Relaxed structures: amorphous SiO2/HfO2 with an oxide layer of 50% La and 50% Yb

Each slab has the added oxide between SiO2 below and HfO2 above. Learned potentials melted, quenched and relaxed it. DFT then relaxed only its middle, for up to 12 steps.

A slab (Hf24La4O108Si24Yb4), relaxed in r2SCAN:
164
Lattice="10.5 0 0 0 10.5 0 0 0 29" pbc="T T F"
O 6.974 1.133 5.038
O 4.211 0.313 5.219
O 9.504 0.503 5.229
O 8.792 3.213 5.228
O 1.548 0.157 5.263
Si 8.408 1.641 5.627
O 10.424 8.464 5.756
Si 5.689 0.572 5.889
Si 2.854 0.858 5.935
O 9.564 5.928 5.877
Si 0.152 10.073 5.922
O 3.076 2.492 6.01
Si 8.686 4.574 6.173
O 7.142 5.053 6.155
O 6.045 9.573 6.383
Si 9.586 7.378 6.654
O 4.683 4.481 6.772
O 8.088 7.968 6.753
O 5.433 1.809 6.926
Si 4.251 2.934 7.071
Si 5.97 5.375 7.219
O 8.391 1.663 7.262
O 5.741 6.997 7.298
Si 6.633 8.383 7.296
O 2.651 0.529 7.545
O 0.504 2.255 7.6
O 0.215 10.229 7.558
O 9.149 4.119 7.667
Si 9.465 2.589 8.064
Si 1.196 0.878 8.179
O 10.138 7.206 8.187
O 3.826 2.789 8.611
O 6.43 4.784 8.655
O 6.766 9.087 8.738
O 2.18 7.11 9.017
Si 0.6 7.19 9.507
O 4.277 8.661 9.483
O 9.336 2.153 9.627
O 1.187 0.948 9.809
Si 5.657 9.403 9.88
O 5.165 0.454 9.973
O 4.619 6.239 9.959
Si 3.448 7.367 9.999
Si 3.732 3.312 10.128
Si 5.84 5.198 10.105
O 2.596 4.439 10.288
O 0.348 8.485 10.406
O 0.401 5.834 10.455
Si 0.037 1.828 10.675
O 5.159 3.837 10.664
O 3.396 2.087 11.125
O 7.007 5.692 11.089
O 0.504 3.263 11.193
Si 1.269 4.685 11.174
Si 4.397 0.843 11.364
O 6.275 9.061 11.366
O 2.862 7.667 11.489
Yb 1.429 9.644 11.695
O 10.327 0.824 11.905
O 3.531 10.197 12.056
O 5.732 1.285 12.253
Si 6.833 5.481 12.712
O 1.681 4.936 12.752
O 6.929 3.833 12.889
Hf 7.121 10.08 12.893
O 5.401 6.043 13.145
Si 6.326 2.422 13.35
La 4.251 7.895 13.392
O 8.053 6.15 13.534
O 7.609 1.449 13.677
O 8.806 9.524 13.672
O 1.052 9.666 13.841
O 10.353 3.475 13.993
Si 1.309 4.205 14.174
O 6.041 9.333 14.25
La 9.945 1.203 14.255
O 5.09 2.552 14.344
O 2.317 3.083 14.739
Yb 9.13 5.024 14.85
O 3.357 9.617 15.12
O 0.911 5.377 15.257
Si 1.776 9.552 15.311
O 7.811 3.638 15.637
La 9.263 8.708 15.716
Hf 3.909 2.741 15.903
O 4.728 7.385 15.869
O 1.216 8.128 15.954
O 1.043 0.26 16.174
Yb 5.174 9.484 16.225
O 8.567 0.403 16.279
O 5.158 4.24 16.328
O 9.307 6.388 16.485
O 5 1.187 16.616
Si 6.745 4.114 16.693
O 2.88 4.991 16.978
Hf 1.228 6.347 17.102
O 6.859 5.636 17.263
Hf 4.549 6.109 17.281
O 6.936 8.233 17.836
O 3.035 2.233 17.903
O 9.87 2.654 17.897
O 6.837 3.023 17.932
Hf 8.279 1.337 17.962
O 3.976 9.674 17.969
Yb 1.055 1.232 18.169
O 2.911 7.119 18.18
O 10.119 7.827 18.156
Hf 8.306 6.779 18.277
O 6.641 0.343 18.674
Hf 4.67 1.039 18.662
O 0.627 5.128 18.664
O 9.591 0.17 18.88
O 5.061 5.122 19.122
La 2.871 4.221 19.416
O 1.593 10.093 19.353
O 8.291 5.14 19.499
Hf 9.936 3.759 19.589
Hf 3.137 8.73 19.579
Hf 6.546 3.959 19.743
Hf 10.364 9.015 19.705
Hf 6.36 9.064 19.684
O 1.117 2.627 20.035
O 4.955 2.583 20.052
O 8.254 2.565 20.094
O 4.917 7.715 20.091
O 8.281 8.011 20.072
O 1.371 7.733 20.224
O 4.68 10.253 20.188
O 3.062 3.719 21.764
O 6.574 3.717 21.766
O 10.07 3.719 21.767
O 3.066 8.967 21.759
O 6.574 8.967 21.761
O 10.069 8.968 21.76
O 3.065 1.19 21.958
O 6.57 1.189 21.956
O 10.067 1.191 21.961
O 3.068 6.439 21.959
O 6.566 6.437 21.955
O 10.066 6.438 21.959
Hf 4.817 2.304 22.243
Hf 8.319 2.308 22.248
Hf 1.316 7.553 22.241
Hf 4.818 7.554 22.244
Hf 8.317 7.555 22.241
Hf 1.316 2.306 22.25
Hf 6.567 4.97 23.349
Hf 3.066 10.215 23.345
Hf 6.569 10.218 23.346
Hf 10.067 10.215 23.347
Hf 3.066 4.967 23.35
Hf 10.066 4.968 23.352
O 1.319 3.672 23.726
O 4.814 3.672 23.714
O 8.322 3.673 23.725
O 1.319 8.918 23.715
O 4.818 8.922 23.714
O 8.32 8.922 23.717
O 1.316 0.861 23.776
O 4.818 0.863 23.768
O 8.316 0.865 23.775
O 1.315 6.115 23.773
O 4.818 6.115 23.776
O 8.313 6.116 23.773

A slab (Hf24La4O108Si24Yb4), relaxed in r2SCAN:
164
Lattice="10.5 0 0 0 10.5 0 0 0 29" pbc="T T F"
O 3.003 5.303 5.094
O 2.218 7.992 5.127
O 0.328 6.162 5.327
O 0.389 10.054 5.364
O 3.948 2.685 5.648
Si 1.937 6.441 5.632
O 3.007 0.001 5.657
O 8.006 0.011 5.785
Si 4.059 4.326 5.94
O 5.602 4.932 5.874
O 9.13 8.247 5.853
Si 1.809 9.397 5.889
O 8.254 5.712 6.092
Si 9.46 9.825 6.148
Si 9.542 6.713 6.205
Si 3.913 1.186 6.366
O 5.473 0.71 6.522
Si 6.841 5.403 6.871
Si 6.946 0.243 7.028
O 2.064 6.485 7.257
O 3.537 4.511 7.42
O 1.465 8.93 7.452
O 9.767 10.467 7.638
O 6.519 6.773 7.695
O 10.076 6.903 7.732
O 3.166 1.264 7.812
O 7.048 4.171 7.927
O 6.835 9.361 7.898
O 7.665 1.368 7.98
Si 1.074 7.456 8.092
O 1.542 4.032 8.524
Si 9.141 1.09 8.654
O 5.463 2.326 8.773
Si 6.793 7.977 8.754
O 10.055 2.446 8.89
Si 3.113 4.341 8.999
Si 4.044 1.601 9.22
Si 6.037 3.79 9.188
O 4.787 4.928 9.332
Si 0.476 3.545 9.597
O 1.173 7.396 9.682
O 3.376 2.934 9.849
O 9.067 0.34 10.121
O 4.353 0.367 10.208
O 10.437 4.972 10.222
O 6.625 7.984 10.264
O 2.607 5.412 10.397
Si 1.073 6.076 10.648
O 6.589 3.929 10.689
O 1.154 2.776 10.829
Yb 4.707 5.434 11.437
Yb 5.301 9.416 11.523
O 9.251 8.543 11.626
Si 8.73 10.115 11.559
O 7.16 10.388 11.826
O 0.588 6.639 12.088
O 4.819 7.429 12.052
Si 1.09 2.532 12.391
La 6.619 2.412 12.62
O 1.514 0.994 12.658
O 4.641 3.654 12.726
O 10.058 2.848 12.77
Si 10.275 7.892 12.757
O 9.521 0.236 12.85
O 0.994 8.977 13.072
O 3.325 5.7 13.226
O 2.058 3.357 13.395
Si 0.524 0.016 13.478
O 7.876 4.062 13.494
Si 3.453 4.164 13.712
O 4.885 9.59 13.658
Si 9.328 3.656 13.987
Yb 4.216 7.414 14.1
O 9.651 7.772 14.257
O 10.396 4.831 14.353
O 6.455 1.892 14.832
O 3.462 1.041 14.987
Si 4.165 10.125 15.04
O 0.656 0.144 15.072
O 9.316 2.637 15.268
O 3.671 4.01 15.285
O 3.058 8.877 15.281
O 5.69 6.777 15.387
Yb 0.968 8.529 15.662
Si 0.014 5.375 15.865
La 7.644 7.919 15.883
La 2.01 2.345 15.984
O 1.224 6.426 16.067
Hf 7.733 1.884 16.19
O 8.987 5.825 16.264
O 5.222 10.032 16.29
O 8.295 10.424 16.459
O 0.492 4.143 16.886
La 5.12 4.98 17.045
O 7.324 3.663 17.427
O 0.732 8.88 17.727
O 3.146 3.756 17.804
O 3.243 1.199 18.019
O 3.373 6.409 18.022
O 8.68 8.179 17.954
O 6.896 1.269 18.08
O 6.891 6.328 18.061
Hf 5.104 0.093 18.199
Hf 1.747 5.231 18.245
Hf 8.562 5.248 18.189
O 10.468 0.924 18.3
O 10.412 6.085 18.423
Hf 8.524 10.237 18.479
O 3.676 9.27 18.67
Hf 1.796 10.256 18.732
O 6.534 9.382 18.849
O 5.231 3.681 19.413
Hf 3.435 2.649 19.53
O 8.824 3.654 19.485
Hf 10.377 7.777 19.541
Hf 6.931 2.64 19.563
O 1.476 3.66 19.594
Hf 7.125 7.66 19.633
Hf 10.406 2.383 19.709
Hf 3.391 7.564 19.655
O 5.112 1.216 20.011
O 8.588 1.205 20.09
O 1.767 6.355 20.064
O 8.645 6.363 20.084
O 5.232 6.889 20.107
O 1.592 8.888 20.1
O 8.892 9.038 20.122
O 1.741 1.217 20.163
O 3.446 2.367 21.748
O 6.943 2.368 21.745
O 10.444 2.369 21.745
O 3.446 7.615 21.732
O 6.95 7.618 21.731
O 10.453 7.615 21.729
O 3.45 5.085 21.931
O 6.948 5.088 21.924
O 10.448 5.088 21.929
O 3.448 10.34 21.936
O 6.947 10.342 21.939
O 10.449 10.341 21.933
Hf 1.698 0.956 22.227
Hf 5.197 0.957 22.232
Hf 8.698 0.957 22.229
Hf 1.699 6.202 22.212
Hf 5.198 6.204 22.21
Hf 8.698 6.206 22.21
Hf 3.448 3.62 23.33
Hf 6.947 3.623 23.325
Hf 10.446 3.621 23.327
Hf 3.447 8.864 23.32
Hf 6.949 8.866 23.321
Hf 10.45 8.864 23.317
O 1.694 2.322 23.702
O 5.199 2.325 23.705
O 8.696 2.327 23.701
O 1.698 4.765 23.745
O 5.199 4.769 23.745
O 8.695 4.771 23.744
O 1.698 7.566 23.687
O 5.201 7.572 23.683
O 8.701 7.573 23.683
O 1.698 10.009 23.749
O 8.701 10.013 23.75
O 5.194 10.012 23.754

A slab (Hf24La4O108Si24Yb4), relaxed in r2SCAN:
164
Lattice="10.5 0 0 0 10.5 0 0 0 29" pbc="T T F"
O 2.867 2.865 5.423
O 5.545 3.432 5.39
O 0.218 3.483 5.385
O 0.972 0.906 5.522
O 7.656 1.917 5.459
O 0.403 8.743 5.579
O 8.999 10.304 5.578
O 10.279 6.094 5.696
O 8.203 4.44 5.794
Si 1.363 2.436 5.912
Si 7.058 3.302 6.007
Si 9.795 4.607 6.146
O 2.228 7.192 6.108
Si 0.024 10.211 6.1
Si 7.805 0.562 6.323
Si 4.264 2.882 6.269
Si 0.621 7.326 6.319
O 6.435 10.212 6.319
O 4.045 9.175 6.569
O 4.459 1.349 6.798
Si 3.308 7.849 7.117
Si 5.028 10.358 7.102
O 4.31 6.599 7.407
O 1.403 2.57 7.534
O 4.238 3.925 7.527
O 6.815 3.069 7.577
O 0.079 10.281 7.737
O 10.083 4.404 7.757
O 8.265 0.832 7.869
O 2.075 5.135 7.938
O 0.199 7.421 7.903
Si 3.682 5.298 8.16
Si 1.043 3.939 8.333
O 2.537 8.238 8.506
O 5.268 10.115 8.681
Si 9.358 0.05 8.79
Si 7.01 3.483 9.103
O 6.852 5.109 9.126
Si 1.136 7.641 9.203
O 8.414 9.519 9.621
O 3.996 5.72 9.711
O 1.322 3.563 9.844
O 2.616 0.167 9.855
O 5.889 2.625 9.854
O 8.418 3.165 9.892
O 10.331 0.676 10.026
Si 4.152 10.037 9.966
O 8.527 6.953 10.107
O 1.4 6.381 10.203
O 0.179 8.533 10.158
Si 7.232 6.046 10.395
O 4.097 8.507 10.49
Si 9.102 8.392 10.614
Si 4.381 6.92 10.794
Si 1.278 0.42 10.856
O 6.01 6.937 10.867
O 4.891 0.51 11.06
O 3.707 2.974 11.065
Si 5.08 2.138 11.164
Si 2.134 3.204 11.195
O 9.998 4.896 11.231
Si 8.78 3.859 11.341
O 7.53 4.942 11.596
Si 0.864 5.672 11.578
O 1.458 1.848 11.698
O 1.879 4.497 12.14
O 8.745 8.663 12.145
O 1.355 9.923 12.088
O 3.773 6.523 12.207
La 7.742 0.574 12.49
O 5.925 2.39 12.488
O 8.876 2.801 12.509
O 0.745 6.674 12.819
La 6.014 4.636 13.744
Hf 2.594 6.687 13.916
O 6.116 0.009 14.048
O 6.953 6.756 13.985
Yb 9.092 7.213 14.029
Yb 1.853 10.038 14.11
O 9.047 0.628 14.216
O 3.242 8.456 14.275
O 0.167 8.729 14.615
O 4.303 3.184 14.672
O 4.106 5.728 14.819
La 9.515 2.872 14.931
O 9.577 5.337 14.914
La 5.643 8.388 14.949
Hf 5.371 1.551 15.108
O 7.009 2.916 15.054
O 3.5 0.555 15.362
O 1.752 6.568 15.738
O 0.86 0.589 15.835
O 8.056 8.47 15.789
Hf 9.59 9.925 15.755
O 1.465 3.845 15.91
Hf 3.335 4.184 16.121
Yb 0.224 5.478 16.724
O 5.971 0.945 16.921
O 8.733 0.922 16.998
Hf 2.405 0.832 17.127
O 4.636 8.678 17.134
O 9.571 3.377 17.232
O 3.828 2.507 17.299
Yb 2.741 7.571 17.368
O 8.626 5.965 17.466
O 9.797 8.993 17.531
O 3.679 5.605 17.554
Si 7.342 0.738 17.772
Hf 8.124 7.852 17.949
Hf 8.037 4.217 18.12
O 2.006 9.594 18.064
O 6.053 4.255 18.197
O 1.347 1.921 18.396
O 0.992 7.05 18.384
O 7.101 9.737 18.43
O 6.356 7.191 18.743
O 7.215 2.019 18.788
Hf 5.09 2.342 18.925
Hf 10.076 2.055 19.03
Hf 5.194 9.04 18.986
Hf 4.914 5.686 19.106
Hf 0.355 8.789 19.159
O 4.382 0.439 19.333
O 3.907 7.492 19.522
O 9.609 0.264 19.587
O 9.149 7.683 19.602
O 9.136 3.828 19.65
O 4.066 3.881 19.663
O 0.011 2.146 21.218
O 5.26 2.145 21.216
O 0.012 5.647 21.219
O 5.262 5.647 21.218
O 0.012 9.146 21.217
O 5.262 9.146 21.218
O 2.733 2.144 21.412
O 7.983 2.143 21.412
O 2.733 5.642 21.413
O 7.984 5.643 21.413
O 2.734 9.141 21.413
O 7.983 9.143 21.413
Hf 3.846 0.393 21.701
Hf 9.097 0.393 21.7
Hf 3.847 3.893 21.701
Hf 9.099 3.892 21.701
Hf 3.848 7.393 21.703
Hf 9.098 7.394 21.702
Hf 1.261 2.142 22.801
Hf 6.511 2.142 22.802
Hf 1.261 5.641 22.804
Hf 6.512 5.641 22.803
Hf 1.262 9.14 22.803
Hf 6.511 9.141 22.802
O 2.407 0.391 23.224
O 5.215 0.397 23.174
O 7.657 0.391 23.224
O 10.466 0.395 23.175
O 2.407 3.892 23.227
O 5.216 3.895 23.173
O 7.657 3.891 23.226
O 10.465 3.895 23.175
O 2.406 7.389 23.226
O 5.215 7.396 23.177
O 7.656 7.391 23.225
O 10.465 7.397 23.177

A slab (Hf24La4O108Si24Yb4), relaxed in r2SCAN:
164
Lattice="10.5 0 0 0 10.5 0 0 0 29" pbc="T T F"
O 1.528 5.65 5.087
O 10.086 7.745 5.186
O 4.692 8.739 5.227
O 2.846 0.21 5.335
O 2.357 2.89 5.288
O 7.409 8.107 5.274
O 0.362 1.265 5.362
O 3.949 4.829 5.711
O 2.122 8.178 5.706
Si 1.901 1.433 5.85
Si 2.369 4.428 5.841
Si 0.961 7.053 5.768
O 8.904 10.155 5.755
Si 8.849 8.543 5.907
Si 3.306 9.261 5.934
O 8.444 2.309 5.987
O 6.804 4.389 6
Si 5.981 8.136 6.038
Si 9.491 1.085 6.207
Si 5.364 5.053 6.481
O 5.612 6.641 6.521
Si 8.04 3.655 6.811
O 9.398 4.539 7.062
O 1.598 4.3 7.297
O 0.579 6.617 7.285
O 6.166 9.104 7.345
O 1.927 1.31 7.483
O 8.875 8.168 7.481
O 3.611 9.394 7.533
O 9.86 1.13 7.794
Si 0.256 5.11 7.8
O 5.057 4.369 7.912
O 7.438 3.297 8.288
Si 4.966 9.235 8.424
Si 0.757 1.27 8.599
O 5.782 0.033 9.105
Si 6.041 3.741 9.06
Si 9.073 8.173 9.072
O 0.348 5.152 9.395
O 0.156 8.251 9.442
O 0.403 2.596 9.539
O 8.283 9.467 9.639
O 1.079 0.138 9.689
O 8.418 6.792 9.662
O 4.465 8.367 9.69
O 5.204 2.624 9.88
O 6.521 4.935 10.06
Si 6.956 10.217 10.195
Si 0.018 3.918 10.375
Si 0.993 9.216 10.464
Si 7.852 5.636 10.646
O 8.986 4.394 10.841
O 7.422 1.008 11.043
O 4.092 0.323 11.09
O 2.448 8.846 11.054
Si 4.137 9.161 11.144
Si 4.518 1.896 11.191
O 6.187 9.188 11.188
O 3.121 2.683 11.473
O 0.797 3.915 11.811
O 0.015 9.176 11.764
O 7.57 6.212 12.139
O 5.529 2.078 12.453
Si 7.06 1.453 12.606
Si 2.155 3.316 12.596
O 4.358 8.542 12.684
Yb 6.708 8.184 12.904
O 8.112 2.577 13.075
Si 10.31 8.303 13.106
O 0.053 6.7 13.227
O 2.934 4.542 13.332
La 9.146 4.55 13.39
O 7.002 0.115 13.533
O 8.786 8.62 13.594
O 1.586 2.299 13.711
O 0.869 8.896 14.229
Yb 2.952 8.82 14.339
O 6.449 8.26 15.049
Hf 3.515 5.167 15.08
O 8.773 5.918 15.198
O 2.753 6.956 15.245
Yb 8.019 9.771 15.189
O 5.435 5.157 15.514
O 6.983 2.436 15.618
O 9.318 0.922 15.714
La 0.251 6.879 15.745
La 1.176 1.676 15.814
O 9.611 3.448 16.039
Si 8.484 2.255 16.108
Yb 7.007 6.519 16.054
O 2.652 9.998 16.113
O 2.373 4.037 16.189
O 9.354 8.553 16.531
La 5.905 3.538 17.376
O 8.231 2.304 17.781
O 3.837 2.528 17.874
O 7.863 5.085 17.944
O 6.915 7.513 17.904
O 0.742 0.157 18.007
O 0.799 2.77 18.035
O 4.13 5.215 18.02
O 0.588 5.357 17.982
Hf 2.618 9.529 18.037
O 7.719 10.148 18.195
O 4.459 10.497 18.156
Hf 9.54 3.913 18.291
Hf 2.5 4.009 18.286
Hf 9.684 9.29 18.32
O 1.102 8.106 18.411
O 3.974 8.048 18.507
Hf 5.887 9.098 18.685
O 6.071 2.348 19.44
Hf 7.599 6.432 19.532
O 9.303 7.688 19.482
Hf 7.781 1.254 19.574
Hf 4.239 1.447 19.575
Hf 0.779 1.463 19.643
Hf 4.389 6.405 19.606
Hf 0.556 6.545 19.593
O 9.492 2.55 19.845
O 2.501 0.023 19.944
O 2.485 2.654 19.938
O 5.999 5.203 20.04
O 9.481 5.222 20.026
O 2.438 5.543 19.969
O 9.566 0.007 20.052
O 5.993 7.735 20.131
O 6.053 10.473 20.155
O 0.744 1.16 21.708
O 4.245 1.159 21.71
O 7.747 1.162 21.71
O 0.747 6.409 21.708
O 4.246 6.409 21.705
O 7.745 6.411 21.707
O 0.75 3.883 21.904
O 4.248 3.882 21.905
O 7.748 3.884 21.903
O 0.752 9.134 21.906
O 4.248 9.133 21.906
O 7.748 9.134 21.904
Hf 2.498 4.997 22.192
Hf 5.998 4.998 22.191
Hf 9.499 4.998 22.19
Hf 2.501 10.248 22.195
Hf 5.998 10.248 22.195
Hf 9.5 10.247 22.193
Hf 0.748 2.411 23.293
Hf 4.248 2.412 23.294
Hf 7.748 2.412 23.293
Hf 0.749 7.661 23.292
Hf 4.248 7.66 23.292
Hf 7.747 7.662 23.292
O 2.496 1.12 23.665
O 5.998 1.119 23.665
O 9.498 1.115 23.665
O 2.498 3.561 23.722
O 5.999 3.56 23.719
O 9.498 3.557 23.715
O 2.5 6.369 23.662
O 5.996 6.368 23.662
O 9.497 6.366 23.662
O 2.499 8.809 23.724
O 5.998 8.809 23.72
O 9.499 8.806 23.716

A slab (Hf24La4O108Si24Yb4), relaxed in r2SCAN:
164
Lattice="10.5 0 0 0 10.5 0 0 0 29" pbc="T T F"
O 2.196 9.582 5.107
O 3.457 1.497 5.246
O 4.907 9.695 5.265
O 2.229 6.995 5.392
O 3.56 4.339 5.489
O 10.252 8.343 5.622
Si 3.481 10.419 5.677
Si 1.383 8.343 5.826
O 7.583 8.795 5.877
Si 3.714 2.834 6.176
Si 2.72 5.62 6.156
Si 6.082 9.27 6.342
O 10.402 2.577 6.387
O 9.355 0.16 6.462
O 1.267 4.969 6.476
Si 9.071 9.065 6.533
O 5.261 2.635 6.696
O 6.335 0.138 7.157
Si 9.438 1.567 7.243
Si 0.986 3.529 7.15
O 5.471 8.047 7.206
O 2.467 2.821 7.273
O 3.37 10.364 7.317
O 7.912 2.169 7.395
O 3.667 6.087 7.402
O 1.453 8.596 7.432
Si 6.341 1.71 7.512
O 9.073 8.654 8.121
Si 4.519 7.212 8.214
Si 2.511 9.425 8.335
O 0.241 3.894 8.524
O 10.253 1.353 8.637
O 9.43 6.233 8.862
O 3.45 8.221 8.925
O 5.938 2.123 9.029
Si 8.95 7.708 9.399
O 1.775 10.306 9.419
O 5.147 6.357 9.476
Si 10.343 5.045 9.596
Si 0.658 0.864 9.934
O 7.393 7.92 9.853
O 5.759 10.211 9.913
O 1.246 5.566 10.18
Si 5.567 1.248 10.39
La 7.123 4.075 10.597
O 9.98 8.036 10.574
O 9.401 4.383 10.745
O 4.058 1.604 10.8
O 1.468 1.974 10.785
Si 6.513 9.001 10.76
O 10.231 0.073 11.001
Si 4.784 6.692 11.075
O 6.619 1.984 11.393
O 5.265 8.174 11.385
O 2.937 3.923 11.493
Si 2.124 5.34 11.541
O 3.266 6.488 11.479
Si 2.842 2.3 11.647
Si 0 9.097 11.694
O 7.39 9.771 11.778
O 5.695 5.608 11.909
O 1.401 8.749 12.323
O 7.622 7.091 12.69
O 7.653 4.445 12.821
O 1.178 5.504 12.819
O 9.456 9.096 12.948
La 8.036 0.862 13.147
O 2.973 1.847 13.196
Yb 9.839 4.331 13.183
Si 6.777 5.784 13.225
O 9.969 2.236 13.364
Si 8.544 7.964 13.728
O 9.629 6.85 14.241
Yb 1.235 7.597 14.187
O 5.896 0.825 14.268
O 6.284 5.981 14.689
O 7.684 8.872 14.738
Hf 4.171 1.759 14.947
La 0.713 1.08 15.051
O 9.305 4.267 15.179
O 4.76 3.624 15.324
O 0.282 9.303 15.362
O 2.869 7.813 15.484
O 8.508 0.641 15.643
O 3.376 10.444 15.59
O 1.194 6.016 15.726
Hf 6.622 10.305 15.943
O 2.421 2.26 15.95
O 5.27 8.752 16.165
Si 3.65 8.989 16.236
Hf 9.817 5.784 16.329
La 8.089 2.868 16.62
O 8.466 7.182 16.557
Yb 6.356 6.894 16.698
O 5.736 1.451 16.753
Si 4.81 4.352 16.781
Hf 9.432 9.039 16.823
O 4.141 5.835 16.944
O 6.369 4.557 17.291
O 0.153 1.929 17.417
Hf 2.219 6.491 17.393
O 7.472 9.352 17.55
O 0.238 7.567 17.556
O 4.062 3.354 17.831
O 1.536 4.548 17.777
O 3.213 8.67 17.798
Hf 2.119 2.644 17.933
O 9.253 4.596 17.852
O 8.042 1.594 18.486
O 10.142 9.964 18.47
Hf 5.282 1.855 18.753
O 6.737 6.938 18.789
O 3.32 1.111 18.871
Hf 9.837 1.449 19.186
O 5.6 10.482 19.233
O 1.446 6.348 19.374
Hf 0.133 4.704 19.532
Hf 6.899 8.834 19.474
Yb 7.404 4.986 19.596
Hf 0.087 7.921 19.594
Hf 3.618 9.66 19.622
O 1.101 2.767 19.714
O 9.339 6.165 19.857
O 5.756 3.249 20.005
O 9.041 3.33 20.112
O 8.752 8.625 20.146
O 1.844 8.807 20.12
O 5.054 8.35 20.166
O 0.088 4.602 21.75
O 0.088 9.85 21.732
O 3.585 9.849 21.732
O 7.087 9.85 21.734
O 3.587 4.601 21.751
O 7.09 4.602 21.75
O 0.09 2.079 21.941
O 3.592 2.076 21.94
O 7.091 2.078 21.942
O 0.088 7.324 21.933
O 3.59 7.324 21.935
O 7.089 7.323 21.934
Hf 1.841 3.193 22.236
Hf 5.34 3.192 22.237
Hf 8.84 3.194 22.236
Hf 1.839 8.441 22.217
Hf 5.34 8.441 22.216
Hf 8.84 8.439 22.217
Hf 0.09 0.604 23.32
Hf 3.59 0.602 23.32
Hf 7.091 0.604 23.321
Hf 0.089 5.86 23.329
Hf 3.589 5.861 23.33
Hf 7.089 5.86 23.331
O 1.837 4.568 23.705
O 5.339 4.569 23.705
O 8.838 4.568 23.706
O 1.838 7.01 23.75
O 1.84 9.815 23.685
O 5.338 9.815 23.683
O 8.842 9.813 23.684
O 1.841 1.754 23.756
O 5.342 1.753 23.759
O 8.84 1.753 23.758
O 5.339 7.011 23.752
O 8.839 7.01 23.752

A slab (Hf24La4O108Si24Yb4), relaxed in r2SCAN:
164
Lattice="10.5 0 0 0 10.5 0 0 0 29" pbc="T T F"
O 2.8 1.732 5.016
O 3.78 4.45 5.109
O 2.109 9.531 5.248
O 5.702 6.305 5.364
O 2.849 6.98 5.441
Si 3.501 2.99 5.798
Si 4.111 5.93 5.76
O 8.087 7.658 5.834
Si 2.239 0.499 5.946
O 0.204 7.961 6.146
Si 1.842 8.138 6.09
O 8.111 5.045 6.237
Si 7.133 6.383 6.236
O 4.866 2.257 6.288
O 0.777 1.049 6.373
O 9.102 10.183 6.351
Si 9.228 8.556 6.604
O 8.94 2.442 6.661
Si 9.775 1.052 6.96
O 2.535 3.349 7.063
O 3.264 0.193 7.228
Si 8.142 3.76 7.262
O 4.159 5.885 7.383
O 6.579 3.515 7.54
O 2.259 8.384 7.659
Si 5.511 2.351 7.762
O 6.653 6.576 7.778
O 4.837 8.443 7.792
Si 3.508 9.333 8.122
Si 5.133 6.892 8.227
O 8.918 8.432 8.194
O 6.283 1.079 8.408
O 9.939 0.973 8.58
Si 2.794 3.078 8.632
O 4.367 2.756 8.831
O 8.663 4.085 8.773
O 1.837 1.896 9.174
O 3.66 9.947 9.592
O 2.46 4.325 9.707
O 4.585 6.861 9.745
Si 8.558 8.565 9.742
Si 6.986 0.684 9.826
Si 0.448 1.339 9.789
O 8.177 10.13 9.854
Si 8.679 3.273 10.209
O 7.582 2.096 10.297
O 2.046 8.003 10.296
O 10.137 2.581 10.516
O 7.508 7.606 10.457
O 9.916 8.269 10.625
O 0.805 10.49 10.63
Si 3.481 7.409 10.801
O 5.938 10.48 10.825
Si 4.386 10.133 11.027
Si 0.864 8.896 11.075
Si 2.455 4.611 11.325
O 8.099 4.286 11.383
O 3.176 6.069 11.676
O 4.137 8.636 11.712
O 3.844 0.934 11.793
O 5.604 3.165 12.026
O 3.097 3.374 12.112
O 1.036 4.811 12.098
Si 4.27 2.343 12.528
La 8.331 6.928 12.464
Si 6.972 3.859 12.583
O 1.03 8.594 12.617
O 7.644 2.621 13.385
O 10.269 2.932 13.443
O 6.822 5.268 13.379
Si 0.434 4.417 13.582
O 9.898 5.659 13.855
O 4.311 1.987 14.083
La 2.363 7.396 14.094
Si 8.975 2.354 14.256
O 7.335 8.135 14.279
O 4.04 5.639 14.603
O 9.208 0.819 14.702
O 1.432 4.352 14.866
O 4.384 8.281 15.012
Yb 5.769 6.657 15.145
Hf 7.967 9.749 15.377
O 2.044 9.29 15.476
O 8.906 3.314 15.586
O 9.653 8.555 15.637
O 6.67 0.899 15.673
Hf 4.653 1.273 15.923
Yb 3.417 4.174 15.909
La 9.251 6.158 16.154
O 2.827 2.067 16.406
O 5.247 3.076 16.419
O 1.752 7.115 16.578
La 0.598 2.477 16.69
O 7.128 5.86 16.748
Hf 3.598 8.51 16.803
Yb 7.301 2.701 16.939
Hf 0.607 9.12 16.871
O 7.548 9.319 17.204
O 4.773 6.838 17.273
O 4.865 10.021 17.266
O 10.274 0.311 17.621
O 10.372 5.005 17.82
O 2.3 9.838 17.841
O 2.668 4.628 17.916
O 9.252 2.596 18.125
Hf 1.509 6.293 18.403
O 10.399 7.752 18.432
O 6.656 1.303 18.558
O 6.713 4.039 18.6
Hf 6.005 6.021 18.609
Hf 6.383 9.816 18.731
O 2.818 7.669 19.103
O 6.83 7.746 19.23
O 0.952 2.663 19.432
Hf 9.787 1.023 19.461
Hf 9.723 4.055 19.568
Hf 2.85 3.641 19.684
Hf 2.799 9.552 19.699
O 4.341 2.439 19.778
O 8.316 10.113 19.947
Hf 6.334 2.712 19.957
O 4.631 5.21 20.021
Yb 8.899 7.859 19.956
O 4.671 10.141 20.042
O 1.12 5.202 20.141
O 8.44 5.598 20.082
O 1.022 10.479 20.173
O 8.408 2.462 20.327
O 2.882 3.894 21.753
O 6.382 3.893 21.755
O 9.882 3.895 21.756
O 2.883 9.142 21.753
O 6.382 9.143 21.754
O 9.881 9.144 21.752
O 2.883 1.17 21.949
O 9.882 1.171 21.95
O 9.884 6.422 21.947
O 6.383 1.171 21.951
O 2.883 6.42 21.951
O 6.384 6.42 21.95
Hf 1.131 0.058 22.235
Hf 4.633 0.057 22.238
Hf 8.131 0.059 22.237
Hf 1.132 5.308 22.238
Hf 4.633 5.308 22.238
Hf 8.133 5.307 22.238
Hf 2.883 2.643 23.336
Hf 6.383 2.645 23.338
Hf 9.883 2.644 23.338
Hf 2.883 7.894 23.338
Hf 6.384 7.892 23.337
Hf 9.883 7.893 23.336
O 1.136 3.938 23.71
O 4.629 3.938 23.711
O 8.129 3.94 23.712
O 1.131 9.188 23.709
O 4.632 9.188 23.711
O 8.131 9.188 23.71
O 1.132 1.497 23.761
O 4.632 1.498 23.762
O 8.133 1.499 23.763
O 1.131 6.747 23.763
O 4.633 6.747 23.762
O 8.135 6.747 23.763
